Relaxed structures: P-3m1 Mg3Sb2(01-11) on P63/mmc Li3As(10-11)

2 cells of Mg3Sb2(01-11) on 2 of Li3As(10-11), with [11-2-3] along [1-210]; the film is strained by +2.6% and −2.6% in the plane and +0.3% along its normal. The learned potential PET-MAD placed the film on the substrate, for up to three pairs of terminations. DFT then relaxed up to 6 Å on each side of the interface, with the rest of the substrate held and the rest of the film rigid, and the same atoms of each slab alone.

The interface (28 As, 84 Li, 42 Mg and 28 Sb atoms), relaxed in r2SCAN+rVV10:
182
Lattice="-8.6899 0 0 -2.1725 -8.6134 0 0 0 61.44" pbc="T T F"
Li -6.5 -6.476 6.8
Li -2.155 -6.476 6.8
Li -8.688 -3.841 6.86
Li -4.343 -3.841 6.86
Li -6.516 -1.463 7.132
Li -2.171 -1.463 7.132
As -8.688 -0.142 7.721
As -4.343 -0.142 7.721
As -6.515 -4.132 8.038
As -2.17 -4.132 8.038
Li -8.689 -8.063 8.716
Li -4.344 -8.063 8.716
Li -8.688 -2.302 8.915
Li -4.343 -2.302 8.915
Li -6.519 -6.464 9.401
Li -2.174 -6.464 9.401
Li -8.692 -4.761 9.676
Li -4.347 -4.761 9.676
Li -6.518 -3.113 10.421
Li -2.173 -3.113 10.421
Li -8.688 -0.129 10.428
Li -4.344 -0.129 10.428
As -8.689 -6.991 10.995
As -4.344 -6.991 10.995
As -8.69 -2.468 11.531
As -4.345 -2.468 11.531
Li -6.517 -6.477 12.079
Li -2.172 -6.477 12.079
Li -6.517 -0.741 12.082
Li -2.172 -0.741 12.082
Li -8.69 -4.773 12.646
Li -4.345 -4.773 12.646
Li -6.517 -3.051 13.204
Li -2.172 -3.051 13.204
Li -8.69 -7.084 13.768
Li -4.345 -7.084 13.768
Li -8.69 -1.348 13.771
Li -4.345 -1.348 13.771
As -6.517 -5.381 14.335
As -2.172 -5.381 14.335
As -6.517 -0.8 14.899
As -2.172 -0.8 14.899
Li -6.517 -7.71 15.467
Li -2.172 -7.71 15.467
Li -8.69 -4.833 15.464
Li -4.345 -4.833 15.464
Li -6.517 -3.13 16.031
Li -2.172 -3.13 16.031
Li -8.69 -1.408 16.589
Li -4.345 -1.408 16.589
Li -8.69 -8.318 17.156
Li -4.345 -8.318 17.156
Li -6.517 -5.44 17.153
Li -2.172 -5.44 17.153
As -8.69 -3.737 17.72
As -4.345 -3.737 17.72
As -6.517 -7.77 18.284
As -2.172 -7.77 18.284
Li -6.517 -3.189 18.848
Li -2.172 -3.189 18.848
Li -8.69 -6.066 18.851
Li -4.345 -6.066 18.851
Li -8.69 -1.486 19.416
Li -4.345 -1.486 19.416
Li -8.69 -8.377 19.974
Li -4.345 -8.377 19.974
Li -6.517 -6.674 20.541
Li -2.172 -6.674 20.541
Li -8.69 -3.796 20.538
Li -4.345 -3.796 20.538
As -6.517 -2.093 21.105
As -2.172 -2.093 21.105
As -8.69 -6.126 21.669
As -4.345 -6.126 21.669
Li -6.517 -4.423 22.236
Li -2.172 -4.423 22.236
Li -8.69 -1.545 22.233
Li -4.345 -1.545 22.233
Li -8.69 -8.455 22.8
Li -4.345 -8.455 22.8
Li -6.517 -6.733 23.358
Li -2.172 -6.733 23.358
Li -8.69 -5.03 23.926
Li -4.345 -5.03 23.926
Li -6.517 -2.153 23.923
Li -2.172 -2.153 23.923
As -8.688 -0.452 24.463
As -4.346 -0.462 24.467
As -6.515 -4.475 25.113
As -2.178 -4.481 25.099
Li -8.671 -8.45 25.567
Li -4.359 -8.482 25.588
Li -8.691 -2.791 25.557
Li -4.367 -2.753 25.668
Li -6.525 -6.814 26.299
Li -2.164 -6.781 26.345
Li -8.672 -5.175 26.647
Li -4.366 -5.228 26.551
Li -8.653 -0.557 27.107
Li -4.367 -0.475 27.264
Li -2.273 -3.575 27.486
Li -6.449 -3.624 27.57
As -8.648 -7.436 27.854
As -4.38 -7.422 27.852
As -8.723 -2.866 28.25
As -4.349 -2.684 28.584
Li -2.139 -1.228 28.816
Li -6.539 -1.215 28.89
Li -2.145 -7.559 29.201
Li -4.123 -5.196 29.312
Li -6.494 -7.301 29.387
Li -8.996 -5.258 29.369
Sb -8.662 -1.83 30.689
Mg -4.279 -1.804 31.057
Sb -2.287 -5.826 31.178
Mg -3.407 -8.249 31.978
Mg -1.685 -3.47 32.404
Mg -4.861 -5.521 32.548
Mg -8.723 -6.777 32.633
Sb -6.098 -8.027 32.942
Mg -7.102 -2.64 32.902
Sb -4.408 -3.013 33.674
Sb -8.027 -0.154 34.082
Sb -8.61 -4.503 34.396
Mg -4.073 -7.957 35.324
Mg -2.481 -3.821 35.592
Mg -5.953 -5.114 35.771
Mg -4.863 -0.909 35.754
Mg -9.571 -6.709 35.9
Mg -8.426 -2.156 35.942
Sb -3.298 -5.888 37.232
Sb -2.212 -1.581 37.232
Sb -7.338 -7.078 37.605
Sb -6.252 -2.771 37.605
Mg -9.867 -6.439 39.011
Mg -8.781 -2.133 39.011
Mg -4.646 -7.804 39.158
Mg -3.56 -3.497 39.158
Mg -7.03 -4.872 39.298
Mg -5.944 -0.565 39.298
Sb -10.649 -8.539 40.705
Sb -9.562 -4.232 40.705
Sb -4.913 -5.422 41.078
Sb -3.827 -1.115 41.078
Mg -7.442 -4.784 42.485
Mg -6.356 -0.477 42.485
Mg -2.221 -6.148 42.632
Mg -1.135 -1.841 42.632
Mg -5.691 -7.522 42.772
Mg -4.605 -3.216 42.772
Sb -8.223 -6.883 44.179
Sb -7.137 -2.576 44.179
Sb -3.574 -8.073 44.551
Sb -2.487 -3.766 44.551
Mg -6.103 -7.434 45.958
Mg -5.017 -3.128 45.958
Mg -8.486 -4.492 46.105
Mg -7.399 -0.186 46.105
Mg -3.266 -5.867 46.245
Mg -2.18 -1.56 46.245
Sb -5.798 -5.227 47.652
Sb -4.712 -0.921 47.652
Sb -9.838 -6.417 48.025
Sb -8.752 -2.11 48.025
Mg -3.618 -5.775 49.292
Mg -2.531 -1.468 49.292
Mg -7.108 -7.153 49.625
Mg -6.021 -2.846 49.625
Mg -10.482 -8.546 49.8
Mg -9.396 -4.24 49.8
Sb -4.468 -7.851 50.895
Sb -3.382 -3.544 50.895
Sb -7.339 -4.766 51.764
Sb -6.253 -0.459 51.764
Mg -4.496 -5.555 52.645
Mg -3.41 -1.248 52.645
Mg -2.789 -8.293 53.133
Mg -8.912 -6.658 53.129
Mg -1.703 -3.986 53.133
Mg -7.826 -2.351 53.129
Sb -2.536 -6.065 54.673
Sb -1.45 -1.758 54.673

The strained slab of P-3m1 Mg3Sb2(01-11) alone (42 Mg and 28 Sb atoms), relaxed in r2SCAN+rVV10:
70
Lattice="-8.6899 0 0 -2.1725 -8.6134 0 0 0 38.4" pbc="T T F"
Sb -2.122 -6.254 7.126
Sb -1.035 -1.945 7.125
Mg -2.923 -8.339 8.636
Mg -1.833 -4.034 8.632
Mg -4.396 -5.669 8.718
Mg -3.31 -1.365 8.717
Mg -8.857 -6.757 9.179
Mg -7.771 -2.448 9.179
Sb -6 -7.557 10.068
Sb -4.915 -3.249 10.069
Sb -8.89 -4.452 10.92
Sb -7.804 -0.145 10.921
Mg -3.947 -8.07 12.018
Mg -2.86 -3.763 12.017
Mg -6.24 -5.152 12.195
Mg -5.153 -0.846 12.195
Mg -9.705 -6.537 12.532
Mg -8.618 -2.231 12.532
Sb -3.492 -5.897 13.806
Sb -2.405 -1.59 13.806
Sb -7.532 -7.086 14.179
Sb -6.446 -2.78 14.179
Mg -10.061 -6.448 15.586
Mg -8.975 -2.141 15.586
Mg -4.84 -7.812 15.733
Mg -3.754 -3.506 15.733
Mg -7.225 -4.88 15.873
Mg -6.138 -0.574 15.873
Sb -10.843 -8.547 17.28
Sb -9.756 -4.241 17.28
Sb -5.107 -5.43 17.652
Sb -4.021 -1.124 17.652
Mg -7.636 -4.792 19.059
Mg -6.55 -0.485 19.059
Mg -2.415 -6.157 19.206
Mg -1.329 -1.85 19.206
Mg -5.886 -7.531 19.346
Mg -4.799 -3.224 19.346
Sb -8.417 -6.892 20.753
Sb -7.331 -2.585 20.753
Sb -3.768 -8.081 21.126
Sb -2.681 -3.775 21.126
Mg -6.297 -7.443 22.533
Mg -5.211 -3.136 22.533
Mg -8.68 -4.501 22.68
Mg -7.593 -0.194 22.68
Mg -3.46 -5.875 22.82
Mg -2.374 -1.569 22.82
Sb -5.992 -5.236 24.227
Sb -4.906 -0.929 24.227
Sb -10.032 -6.425 24.599
Sb -8.946 -2.119 24.599
Mg -3.812 -5.784 25.866
Mg -2.725 -1.477 25.866
Mg -7.302 -7.162 26.199
Mg -6.215 -2.855 26.199
Mg -10.676 -8.555 26.375
Mg -9.59 -4.248 26.375
Sb -4.662 -7.86 27.469
Sb -3.576 -3.553 27.469
Sb -7.533 -4.774 28.338
Sb -6.446 -0.468 28.338
Mg -4.69 -5.564 29.219
Mg -3.604 -1.257 29.219
Mg -2.983 -8.302 29.707
Mg -9.106 -6.667 29.703
Mg -1.897 -3.995 29.707
Mg -8.02 -2.36 29.703
Sb -2.73 -6.074 31.247
Sb -1.644 -1.767 31.247

The interface (28 As, 84 Li, 42 Mg and 28 Sb atoms), relaxed in r2SCAN+rVV10:
182
Lattice="-8.6899 0 0 -2.1725 -8.6134 0 0 0 61.44" pbc="T T F"
Li -8.691 -7.836 6.6
Li -4.346 -7.836 6.6
Li -8.683 -4.358 7.16
Li -4.338 -4.358 7.16
Li -6.516 -1.826 7.211
Li -2.171 -1.826 7.211
As -8.688 -0.163 7.649
As -4.343 -0.163 7.649
As -6.511 -4.068 8.318
As -2.166 -4.068 8.318
Li -8.687 -2.373 8.97
Li -4.342 -2.373 8.97
Li -8.691 -8.478 9.068
Li -4.346 -8.478 9.068
Li -6.517 -6.51 9.078
Li -2.172 -6.51 9.078
Li -8.69 -4.772 9.937
Li -4.345 -4.772 9.937
Li -6.515 -3.068 10.594
Li -2.17 -3.068 10.594
Li -8.69 -0.054 10.634
Li -4.345 -0.054 10.634
As -8.689 -7.066 11.103
As -4.344 -7.066 11.103
As -8.687 -2.446 11.668
As -4.342 -2.446 11.668
Li -6.517 -6.477 12.205
Li -2.172 -6.477 12.205
Li -6.517 -0.741 12.208
Li -2.172 -0.741 12.208
Li -8.69 -4.773 12.772
Li -4.345 -4.773 12.772
Li -6.517 -3.051 13.33
Li -2.172 -3.051 13.33
Li -8.69 -7.084 13.894
Li -4.345 -7.084 13.894
Li -8.69 -1.348 13.897
Li -4.345 -1.348 13.897
As -6.517 -5.381 14.461
As -2.172 -5.381 14.461
As -6.517 -0.8 15.025
As -2.172 -0.8 15.025
Li -6.517 -7.71 15.593
Li -2.172 -7.71 15.593
Li -8.69 -4.833 15.59
Li -4.345 -4.833 15.59
Li -6.517 -3.13 16.157
Li -2.172 -3.13 16.157
Li -8.69 -1.408 16.715
Li -4.345 -1.408 16.715
Li -8.69 -8.318 17.282
Li -4.345 -8.318 17.282
Li -6.517 -5.44 17.279
Li -2.172 -5.44 17.279
As -8.69 -3.737 17.846
As -4.345 -3.737 17.846
As -6.517 -7.77 18.41
As -2.172 -7.77 18.41
Li -8.69 -6.066 18.977
Li -4.345 -6.066 18.977
Li -6.517 -3.189 18.974
Li -2.172 -3.189 18.974
Li -8.69 -1.486 19.541
Li -4.345 -1.486 19.541
Li -8.69 -8.377 20.1
Li -4.345 -8.377 20.1
Li -6.517 -6.674 20.667
Li -2.172 -6.674 20.667
Li -8.69 -3.796 20.664
Li -4.345 -3.796 20.664
As -6.517 -2.093 21.231
As -2.172 -2.093 21.231
As -8.69 -6.126 21.795
As -4.345 -6.126 21.795
Li -6.517 -4.423 22.362
Li -2.172 -4.423 22.362
Li -8.69 -1.545 22.359
Li -4.345 -1.545 22.359
Li -8.69 -8.455 22.926
Li -4.345 -8.455 22.926
Li -6.517 -6.733 23.484
Li -2.172 -6.733 23.484
Li -6.517 -2.153 24.049
Li -2.172 -2.153 24.049
Li -8.69 -5.03 24.052
Li -4.345 -5.03 24.052
As -4.328 -0.471 24.587
As -8.72 -0.446 24.555
As -6.524 -4.417 25.23
As -2.164 -4.401 25.254
Li -8.704 -8.464 25.581
Li -4.32 -2.866 25.568
Li -8.739 -2.784 25.574
Li -4.346 -8.467 25.732
Li -6.514 -6.795 26.34
Li -2.209 -6.688 26.455
Li -8.639 -5.098 27.012
Li -6.476 -2.869 27.226
Li -4.472 -5.032 27.346
Li -8.685 -0.413 27.287
Li -4.349 -0.492 27.369
Li -2.31 -3.163 27.488
As -8.699 -7.499 27.767
As -4.356 -7.461 28.034
As -8.698 -2.67 28.454
As -4.468 -2.737 28.844
Li -6.379 -0.958 29.126
Li -6.629 -7.006 29.166
Li -2.236 -1.034 29.293
Li -2.015 -7.225 29.402
Li -6.814 -3.88 29.726
Li -1.373 -3.92 30.181
Sb -8.421 -1.49 30.901
Sb -8.35 -5.888 31.122
Mg -4.023 -3.181 31.394
Mg -8.805 -8.358 32.341
Mg -6.185 -6.579 32.701
Mg -7.703 -3.663 32.749
Mg -2.134 -5.165 32.762
Mg -1.65 -1.406 32.964
Sb -4.219 -0.544 33.717
Sb -5.139 -4.389 33.961
Sb -2.201 -7.792 34.262
Sb -1.046 -3.463 34.759
Mg -8.286 -8.452 35.72
Mg -4.927 -7.011 35.84
Mg -7.2 -4.123 35.862
Mg -3.778 -2.729 35.975
Mg -1.479 -5.807 36.157
Mg -0.315 -1.224 36.189
Sb -7.643 -6.303 37.504
Sb -6.557 -1.996 37.504
Sb -3.603 -5.114 37.877
Sb -2.517 -0.807 37.877
Mg -9.764 -5.752 39.284
Mg -8.678 -1.445 39.284
Mg -6.295 -4.387 39.431
Mg -5.209 -0.081 39.431
Mg -3.911 -7.32 39.571
Mg -2.825 -3.013 39.571
Sb -10.069 -7.959 40.978
Sb -8.982 -3.652 40.978
Sb -6.029 -6.769 41.35
Sb -4.942 -2.463 41.35
Mg -3.499 -7.408 42.757
Mg -2.413 -3.101 42.757
Mg -8.72 -6.043 42.904
Mg -7.634 -1.736 42.904
Mg -5.25 -4.669 43.044
Mg -4.163 -0.362 43.044
Sb -2.718 -5.308 44.451
Sb -1.632 -1.002 44.451
Sb -8.454 -8.425 44.824
Sb -7.368 -4.119 44.824
Mg -4.838 -4.757 46.23
Mg -3.752 -0.45 46.23
Mg -2.456 -7.699 46.377
Mg -1.369 -3.392 46.377
Mg -7.675 -6.325 46.517
Mg -6.589 -2.018 46.517
Sb -5.143 -6.964 47.925
Sb -4.057 -2.657 47.925
Sb -9.793 -5.774 48.297
Sb -8.707 -1.468 48.297
Mg -7.324 -6.416 49.564
Mg -6.237 -2.11 49.564
Mg -3.834 -5.038 49.897
Mg -2.747 -0.731 49.897
Mg -10.235 -7.952 50.072
Mg -9.149 -3.645 50.072
Sb -6.473 -4.34 51.167
Sb -5.387 -0.034 51.167
Sb -3.602 -7.425 52.036
Sb -2.516 -3.119 52.036
Mg -6.445 -6.636 52.917
Mg -5.359 -2.329 52.917
Mg -9.238 -8.205 53.405
Mg -2.029 -5.533 53.402
Mg -8.152 -3.898 53.405
Mg -0.943 -1.227 53.402
Sb -8.405 -6.126 54.945
Sb -7.319 -1.82 54.945

The interface (28 As, 84 Li, 42 Mg and 28 Sb atoms), relaxed in r2SCAN+rVV10:
182
Lattice="-8.6899 0 0 -2.1725 -8.6134 0 0 0 64" pbc="T T F"
Li -8.687 -4.78 7.13
Li -4.342 -4.78 7.13
As -6.513 -4.117 8.261
As -2.168 -4.117 8.261
Li -8.689 -2.62 8.697
Li -4.344 -2.62 8.697
Li -6.515 -6.357 9.399
Li -2.171 -6.357 9.399
Li -8.689 -4.775 9.921
Li -4.344 -4.775 9.921
Li -6.517 -2.983 10.455
Li -2.172 -2.983 10.455
Li -8.689 -0.066 10.749
Li -4.345 -0.066 10.749
As -8.688 -7.124 10.964
As -4.343 -7.124 10.964
As -8.69 -2.446 11.583
As -4.345 -2.446 11.583
Li -6.516 -6.436 12.127
Li -2.171 -6.436 12.127
Li -6.515 -0.774 12.172
Li -2.17 -0.774 12.172
Li -8.691 -4.764 12.724
Li -4.346 -4.764 12.724
Li -6.518 -3.05 13.264
Li -2.173 -3.05 13.264
Li -8.69 -7.084 13.808
Li -4.345 -7.084 13.808
Li -8.69 -1.348 13.811
Li -4.345 -1.348 13.811
As -6.517 -5.381 14.375
As -2.172 -5.381 14.375
As -6.517 -0.8 14.939
As -2.172 -0.8 14.939
Li -6.517 -7.71 15.507
Li -2.172 -7.71 15.507
Li -8.69 -4.833 15.504
Li -4.345 -4.833 15.504
Li -6.517 -3.13 16.071
Li -2.172 -3.13 16.071
Li -8.69 -1.408 16.629
Li -4.345 -1.408 16.629
Li -8.69 -8.318 17.196
Li -4.345 -8.318 17.196
Li -6.517 -5.44 17.193
Li -2.172 -5.44 17.193
As -8.69 -3.737 17.76
As -4.345 -3.737 17.76
As -6.517 -7.77 18.324
As -2.172 -7.77 18.324
Li -8.69 -6.066 18.891
Li -4.345 -6.066 18.891
Li -6.517 -3.189 18.888
Li -2.172 -3.189 18.888
Li -8.69 -1.486 19.455
Li -4.345 -1.486 19.455
Li -8.69 -8.377 20.014
Li -4.345 -8.377 20.014
Li -6.517 -6.674 20.581
Li -2.172 -6.674 20.581
Li -8.69 -3.796 20.578
Li -4.345 -3.796 20.578
As -6.517 -2.093 21.145
As -2.172 -2.093 21.145
As -8.69 -6.126 21.709
As -4.345 -6.126 21.709
Li -6.517 -4.423 22.276
Li -2.172 -4.423 22.276
Li -8.69 -1.545 22.273
Li -4.345 -1.545 22.273
Li -8.69 -8.455 22.84
Li -4.345 -8.455 22.84
Li -6.517 -6.733 23.398
Li -2.172 -6.733 23.398
Li -8.69 -5.03 23.965
Li -4.345 -5.03 23.965
Li -6.517 -2.153 23.962
Li -2.172 -2.153 23.962
As -8.69 -0.449 24.53
As -4.345 -0.449 24.53
As -6.517 -4.482 25.094
As -2.172 -4.482 25.094
Li -8.69 -8.515 25.658
Li -4.345 -8.515 25.658
Li -8.69 -2.779 25.661
Li -4.345 -2.779 25.661
Li -6.506 -6.801 26.321
Li -2.194 -6.816 26.308
Li -8.7 -5.121 26.721
Li -4.351 -5.077 26.78
Li -4.397 -0.59 27.251
Li -8.677 -0.533 27.34
Li -2.154 -3.418 27.363
Li -6.542 -3.347 27.376
As -8.757 -7.464 27.911
As -4.338 -7.437 27.913
As -4.322 -2.821 28.522
As -8.722 -2.825 28.656
Li -2.172 -1.153 28.908
Li -6.544 -7.421 29.176
Li -6.593 -1.064 29.17
Li -2.222 -7.119 29.324
Li -8.703 -5.34 29.393
Li -4.349 -5.324 29.529
Li -6.352 -3.345 30.046
Li -2.299 -3.481 30.087
As -6.585 -5.691 30.882
Li -8.771 -7.228 31.464
As -2.258 -5.558 31.539
Li -8.482 -3.864 31.555
Li -4.446 -7.188 31.662
Li -4.674 -4.342 32.241
Sb -6.437 -1.583 32.377
Sb -6.971 -6.042 33.418
Mg -3.622 -1.003 33.472
Mg -0.546 -0.973 33.77
Mg -1.371 -5.35 33.998
Mg -8.421 -8.297 34.463
Mg -6.978 -3.404 34.544
Mg -4.683 -6.817 34.962
Sb -0.899 -3.126 35.739
Sb -2.071 -7.509 35.789
Sb -4.939 -4.314 36.305
Sb -4.099 -0.134 36.31
Mg -7.561 -3.743 37.622
Mg -8.727 -8.008 37.697
Mg -2.35 -4.976 37.727
Mg -1.264 -0.879 37.738
Mg -5.799 -6.448 37.968
Mg -4.692 -2.203 38.036
Sb -8.279 -5.839 39.357
Sb -7.193 -1.532 39.357
Sb -3.629 -7.028 39.73
Sb -2.543 -2.722 39.73
Mg -6.158 -6.39 41.136
Mg -5.072 -2.083 41.136
Mg -9.627 -7.755 41.283
Mg -8.541 -3.448 41.283
Mg -3.322 -4.822 41.423
Mg -2.235 -0.515 41.423
Sb -6.94 -8.49 42.83
Sb -5.854 -4.183 42.83
Sb -9.894 -5.372 43.203
Sb -8.808 -1.066 43.203
Mg -3.733 -4.734 44.61
Mg -2.647 -0.427 44.61
Mg -7.202 -6.099 44.757
Mg -6.116 -1.792 44.757
Mg -1.983 -7.473 44.897
Mg -0.896 -3.166 44.897
Sb -4.514 -6.834 46.304
Sb -3.428 -2.527 46.304
Sb -8.555 -8.023 46.676
Sb -7.468 -3.717 46.676
Mg -2.394 -7.385 48.083
Mg -1.308 -3.078 48.083
Mg -4.777 -4.443 48.23
Mg -3.691 -0.136 48.23
Mg -8.247 -5.817 48.37
Mg -7.161 -1.51 48.37
Sb -2.089 -5.178 49.777
Sb -1.003 -0.871 49.777
Sb -6.129 -6.367 50.15
Sb -5.043 -2.061 50.15
Mg -8.599 -5.726 51.417
Mg -7.513 -1.419 51.417
Mg -3.399 -7.104 51.75
Mg -2.312 -2.797 51.75
Mg -6.773 -8.497 51.925
Mg -5.687 -4.19 51.925
Sb -9.45 -7.802 53.02
Sb -8.363 -3.495 53.02
Sb -3.63 -4.716 53.889
Sb -2.544 -0.41 53.889
Mg -9.477 -5.506 54.77
Mg -8.391 -1.199 54.77
Mg -7.771 -8.244 55.258
Mg -5.203 -6.609 55.254
Mg -6.684 -3.937 55.258
Mg -4.117 -2.302 55.254
Sb -7.517 -6.016 56.798
Sb -6.431 -1.709 56.798
